Relaxed structures: F-43m GaSb(111)A on P-3m1 CaMg2As2(0001)

4 cells of GaSb(111)A on 4 of CaMg2As2(0001), with [1-10] along [11-20]; the film is strained by +0.4% and +0.4% in the plane and −0.1% along its normal. The learned potential PET-MAD placed the film on the substrate, for up to three pairs of terminations. DFT then relaxed up to 6 Å on each side of the interface, with the rest of the substrate held and the rest of the film rigid, and the same atoms of each slab alone.

The interface (24 As, 12 Ca, 28 Ga, 24 Mg and 28 Sb atoms), relaxed in r2SCAN+rVV10:
116
Lattice="8.6709 0 0 -4.3354 7.5092 0 0 0 57.6" pbc="T T F"
Mg 2.165 1.256 6.714
Mg 6.5 1.256 6.714
Mg -0.003 5.011 6.714
Mg 4.333 5.011 6.714
As -0.002 2.506 7.333
As 4.334 2.506 7.333
As -2.17 6.261 7.333
As 2.166 6.261 7.333
Ca 0.004 0.004 9.168
Ca 4.339 0.004 9.168
Ca -2.164 3.759 9.168
Ca 2.171 3.759 9.168
As 2.168 1.251 10.915
As 6.503 1.251 10.915
As 0 5.006 10.915
As 4.336 5.006 10.915
Mg 0 2.503 11.734
Mg 4.335 2.503 11.734
Mg -2.168 6.258 11.734
Mg 2.168 6.258 11.734
Mg 2.168 1.252 13.636
Mg 6.503 1.252 13.636
Mg 0 5.006 13.636
Mg 4.335 5.006 13.636
As 0 2.503 14.454
As 4.335 2.503 14.454
As -2.168 6.258 14.454
As 2.168 6.258 14.454
Ca 0 0 16.234
Ca 4.335 0 16.234
Ca -2.168 3.755 16.234
Ca 2.168 3.755 16.234
As 2.168 1.252 18.014
As 6.503 1.252 18.014
As 0 5.006 18.014
As 4.335 5.006 18.014
Mg 0 2.503 18.833
Mg 4.335 2.503 18.833
Mg -2.168 6.258 18.833
Mg 2.168 6.258 18.833
Mg 2.168 1.252 20.735
Mg 6.503 1.252 20.735
Mg 0 5.006 20.735
Mg 4.335 5.006 20.735
As 4.334 2.487 21.548
As -2.155 6.266 21.548
As 2.153 6.266 21.546
As -0.001 2.503 21.573
Ca 2.185 3.768 23.293
Ca 6.481 3.765 23.295
Ca 4.331 7.485 23.293
Ca 0.002 7.506 23.378
As 4.327 5.009 24.786
As 2.202 1.228 25.155
As 6.465 1.232 25.16
As -0.004 5.044 25.159
Mg 0 2.5 25.797
Mg 4.335 2.761 26.055
Mg -2.391 6.124 26.052
Mg 2.387 6.128 26.074
Ga 2.112 1.268 27.721
Ga 6.594 1.317 27.738
Ga -0.018 4.882 27.737
Sb 2.368 3.834 28.393
Sb 6.221 3.909 28.384
Sb 4.351 7.272 28.393
Sb 0.028 7.483 28.52
Ga 2.171 3.732 31.042
Ga 6.488 3.751 31.032
Ga -4.327 7.497 31.042
Ga 0.013 7.489 31.159
Sb -0.008 2.494 31.912
Sb 4.337 2.498 31.955
Sb -2.174 6.24 31.955
Sb 2.196 6.227 31.952
Ga 0.019 2.478 34.59
Ga 4.355 2.478 34.59
Ga -2.148 6.233 34.59
Ga 2.187 6.233 34.59
Sb 2.187 1.227 35.466
Sb 6.523 1.227 35.466
Sb 0.019 4.982 35.466
Sb 4.355 4.982 35.466
Ga 2.187 1.227 38.113
Ga 6.522 1.227 38.113
Ga 0.019 4.982 38.113
Ga 4.355 4.982 38.113
Sb -2.148 3.73 38.989
Sb 2.187 3.73 38.989
Sb -4.316 7.485 38.989
Sb 0.019 7.485 38.989
Ga -2.148 3.73 41.637
Ga 2.187 3.73 41.637
Ga -4.316 7.485 41.637
Ga 0.019 7.485 41.637
Sb 0.019 2.478 42.513
Sb 4.355 2.478 42.513
Sb -2.148 6.233 42.513
Sb 2.187 6.233 42.513
Ga 0.019 2.478 45.16
Ga 4.355 2.478 45.16
Ga -2.148 6.233 45.16
Ga 2.187 6.233 45.16
Sb 0.029 4.969 45.865
Sb 2.186 1.236 46.1
Sb 6.523 1.226 46.096
Sb 4.345 4.974 46.084
Ga 0.054 4.971 48.36
Ga 2.057 1.142 48.826
Ga 6.667 1.144 48.821
Ga 4.356 5.118 48.813
Sb -2.087 3.76 49.504
Sb 0.032 7.407 49.537
Sb 2.153 3.745 49.555
Sb 4.353 7.464 49.998
Ga -0.031 4.982 50.954

The strained slab of F-43m GaSb(111)A alone (28 Ga and 28 Sb atoms), relaxed in r2SCAN+rVV10:
56
Lattice="8.6709 0 0 -4.3354 7.5092 0 0 0 35.84" pbc="T T F"
Ga 2.029 1.308 6.615
Ga 6.668 1.363 6.614
Sb 2.435 3.873 6.629
Sb 6.142 3.941 6.623
Ga -0.034 4.773 6.614
Sb 4.346 7.184 6.63
Sb 0.023 7.473 6.711
Ga 2.163 3.738 9.313
Ga 6.48 3.749 9.306
Ga 4.33 7.493 9.314
Ga -0.002 7.491 9.404
Sb -0.014 2.492 10.218
Sb 4.326 2.497 10.247
Sb -2.184 6.24 10.247
Sb 2.176 6.233 10.245
Ga 0.003 2.482 12.884
Ga 4.338 2.482 12.884
Ga -2.165 6.237 12.884
Ga 2.171 6.237 12.884
Sb 2.171 1.231 13.761
Sb 6.506 1.231 13.761
Sb 0.003 4.985 13.761
Sb 4.338 4.985 13.761
Ga 2.171 1.231 16.408
Ga 6.506 1.231 16.408
Ga 0.003 4.985 16.408
Ga 4.338 4.985 16.408
Sb 2.171 3.734 17.284
Sb 6.506 3.734 17.284
Sb 0.003 7.488 17.284
Sb 4.338 7.488 17.284
Ga 2.171 3.734 19.931
Ga 6.506 3.734 19.931
Ga 0.003 7.488 19.931
Ga 4.338 7.488 19.931
Sb 0.003 2.482 20.808
Sb 4.338 2.482 20.808
Sb -2.165 6.237 20.808
Sb 2.171 6.237 20.808
Ga 0.003 2.482 23.455
Ga 4.338 2.482 23.455
Ga -2.165 6.237 23.455
Ga 2.171 6.237 23.455
Sb 0.013 4.973 24.159
Sb 2.17 1.24 24.395
Sb 6.507 1.23 24.39
Sb 4.329 4.978 24.379
Ga 0.038 4.975 26.654
Ga 2.04 1.145 27.121
Ga 6.651 1.148 27.116
Ga 4.34 5.121 27.108
Sb 2.137 3.749 27.849
Sb -2.103 3.763 27.799
Sb 0.015 7.411 27.832
Sb 4.337 7.468 28.293
Ga -0.048 4.985 29.249

The interface (24 As, 12 Ca, 28 Ga, 24 Mg and 28 Sb atoms), relaxed in r2SCAN+rVV10:
116
Lattice="8.6709 0 0 -4.3354 7.5092 0 0 0 60.48" pbc="T T F"
Mg 2.165 1.256 7.858
Mg 6.5 1.256 7.858
Mg -0.003 5.011 7.858
Mg 4.333 5.011 7.858
As -0.002 2.506 8.477
As 4.334 2.506 8.477
As -2.17 6.261 8.477
As 2.166 6.261 8.477
Ca 0.004 0.004 10.311
Ca 4.339 0.004 10.311
Ca -2.164 3.759 10.311
Ca 2.171 3.759 10.311
As 2.168 1.251 12.059
As 6.503 1.251 12.059
As 0 5.006 12.059
As 4.336 5.006 12.059
Mg 0 2.503 12.877
Mg 4.335 2.503 12.877
Mg -2.168 6.258 12.877
Mg 2.168 6.258 12.877
Mg 2.168 1.252 14.779
Mg 6.503 1.252 14.779
Mg 0 5.006 14.779
Mg 4.335 5.006 14.779
As 0 2.503 15.598
As 4.335 2.503 15.598
As -2.168 6.258 15.598
As 2.168 6.258 15.598
Ca 0 0 17.378
Ca 4.335 0 17.378
Ca -2.168 3.755 17.378
Ca 2.168 3.755 17.378
As 2.168 1.252 19.158
As 6.503 1.252 19.158
As 0 5.006 19.158
As 4.335 5.006 19.158
Mg 0 2.503 19.977
Mg 4.335 2.503 19.977
Mg -2.168 6.258 19.977
Mg 2.168 6.258 19.977
Mg 2.168 1.252 21.879
Mg 6.503 1.252 21.879
Mg 0 5.006 21.879
Mg 4.335 5.006 21.879
As 0 2.501 22.68
As 4.335 2.517 22.697
As -2.169 6.247 22.701
As 2.169 6.247 22.701
Ca 4.339 0.028 24.421
Ca 0 0.021 24.469
Ca -2.127 3.702 24.487
Ca 2.133 3.701 24.485
As 2.208 1.228 26.19
As 6.467 1.225 26.194
As 0.002 4.803 26.301
As 4.338 5.061 26.339
Mg -1.931 6.264 26.982
Mg 1.93 6.262 26.993
Mg 0 2.309 27.217
Mg 4.337 2.431 27.182
Sb 4.337 6.838 28.468
Ga 4.342 2.35 29.84
Ga 0.015 2.393 30.231
Ga -2.322 6.132 30.396
Ga 2.307 6.135 30.369
Sb -0.012 7.4 30.958
Sb 2.272 3.575 31.058
Sb 6.411 3.566 31.055
Sb -0.017 0.036 31.498
Ga 2.169 3.578 33.733
Ga 6.548 3.577 33.74
Ga 0.021 7.308 33.677
Ga 4.358 7.329 34.073
Sb 2.186 1.073 34.671
Sb 6.522 1.073 34.671
Sb 0.018 4.828 34.671
Sb 4.354 4.828 34.671
Ga 2.186 1.073 37.318
Ga 6.522 1.073 37.318
Ga 0.018 4.828 37.318
Ga 4.354 4.828 37.318
Sb 0.018 2.325 38.195
Sb 4.354 2.325 38.195
Sb -2.149 6.079 38.195
Sb 2.186 6.079 38.195
Ga 0.018 2.325 40.842
Ga 4.354 2.325 40.842
Ga -2.149 6.079 40.842
Ga 2.186 6.079 40.842
Sb 2.186 3.576 41.718
Sb 6.522 3.576 41.718
Sb 0.019 7.331 41.718
Sb 4.354 7.331 41.718
Ga 2.186 3.576 44.365
Ga 6.522 3.576 44.365
Ga 0.019 7.331 44.365
Ga 4.354 7.331 44.365
Sb 2.186 1.073 45.241
Sb 6.522 1.073 45.241
Sb 0.018 4.828 45.241
Sb 4.354 4.828 45.241
Ga 2.2 1.085 47.9
Ga 6.519 1.081 47.901
Ga 0.024 4.834 47.883
Ga 4.359 4.82 47.901
Sb 0.025 2.324 48.785
Sb 4.361 2.328 48.764
Sb -2.15 6.089 48.784
Sb 2.2 6.086 48.787
Ga 4.361 2.33 51.407
Ga 0.032 2.925 51.377
Ga -1.625 5.792 51.373
Ga 1.681 5.782 51.379
Sb 2.26 3.543 52.6
Sb 6.471 3.548 52.591
Sb 0.03 7.408 52.594

The strained slab of F-43m GaSb(111)A alone (28 Ga and 28 Sb atoms), relaxed in r2SCAN+rVV10:
56
Lattice="8.6709 0 0 -4.3354 7.5092 0 0 0 38.4" pbc="T T F"
Sb 4.37 7.34 6.987
Ga 0.046 1.93 8.875
Ga -2.503 6.303 8.879
Ga 2.559 6.282 8.875
Ga 4.376 2.332 9.522
Sb -2.038 3.641 9.666
Sb 2.109 3.64 9.664
Sb 0.035 7.233 9.666
Sb 4.362 7.346 10.487
Ga 2.159 3.614 12.434
Ga 6.555 3.611 12.432
Ga 0.024 7.318 12.431
Ga 4.359 7.35 12.985
Sb 2.188 1.094 13.441
Sb 6.524 1.094 13.441
Sb 0.021 4.849 13.441
Sb 4.356 4.849 13.441
Ga 2.188 1.094 16.088
Ga 6.524 1.094 16.088
Ga 0.021 4.849 16.088
Ga 4.356 4.849 16.088
Sb 0.02 2.346 16.965
Sb 4.356 2.346 16.965
Sb -2.147 6.1 16.965
Sb 2.188 6.1 16.965
Ga 0.02 2.346 19.612
Ga 4.356 2.346 19.612
Ga -2.147 6.1 19.612
Ga 2.188 6.1 19.612
Sb 2.188 3.597 20.488
Sb 6.524 3.597 20.488
Sb 0.02 7.352 20.488
Sb 4.356 7.352 20.488
Ga 2.188 3.597 23.135
Ga 6.524 3.597 23.135
Ga 0.02 7.352 23.135
Ga 4.356 7.352 23.135
Sb 2.188 1.094 24.012
Sb 6.524 1.094 24.012
Sb 0.021 4.849 24.012
Sb 4.356 4.849 24.012
Ga 2.202 1.106 26.67
Ga 6.521 1.102 26.671
Ga 4.361 4.841 26.671
Ga 0.026 4.855 26.653
Sb 4.363 2.349 27.534
Sb 0.027 2.345 27.555
Sb -2.148 6.11 27.554
Sb 2.201 6.107 27.557
Ga 0.034 2.946 30.148
Ga -1.623 5.813 30.143
Ga 1.683 5.803 30.149
Ga 4.363 2.351 30.177
Sb 2.262 3.564 31.37
Sb 6.473 3.569 31.361
Sb 0.032 7.429 31.364
